Relaxed surfaces of BaSe (Fm-3m)

Miller indices refer to the conventional cell with roughly a = 6.7 Å. A slab's termination, or an adsorbate's site, needn't be the most stable one. Unless it was free, the lattice is the bulk crystal's, which may come from another functional.

A (100) slab (5 Ba and 5 Se atoms), relaxed in r2SCAN:
10
Lattice="4.7003 0 0 0 4.7003 0 0 0 29.0944" pbc="T T F"
Se 0 0 7.932
Ba 2.35 2.35 7.967
Ba 0 0 11.216
Se 2.35 2.35 11.217
Se 0 0 14.547
Ba 2.35 2.35 14.547
Ba 0 0 17.879
Se 2.35 2.35 17.878
Ba 2.35 2.35 21.128
Se 0 0 21.163
